Relaxed surfaces of YTiGe (P4/nmm)

Miller indices refer to the conventional cell with roughly a = 4.0 Å, c = 7.7 Å. A slab's termination, or an adsorbate's site, needn't be the most stable one. Unless it was free, the lattice is the bulk crystal's, which may come from another functional.

A (001) slab (4 Ge, 4 Ti and 4 Y atoms, net moment 2.3 μB), relaxed in r2SCAN:
12
Lattice="4.0436 0 0 0 4.0436 0 0 0 28.4254" pbc="T T F"
Y 1.011 1.011 7.738
Ge 3.033 3.033 8.471
Ti 3.033 1.011 10.341
Ti 1.011 3.033 10.341
Ge 1.011 1.011 12.209
Y 3.033 3.033 13.04
Y 1.011 1.011 15.386
Ge 3.033 3.033 16.217
Ti 3.033 1.011 18.084
Ti 1.011 3.033 18.084
Ge 1.011 1.011 19.955
Y 3.033 3.033 20.688
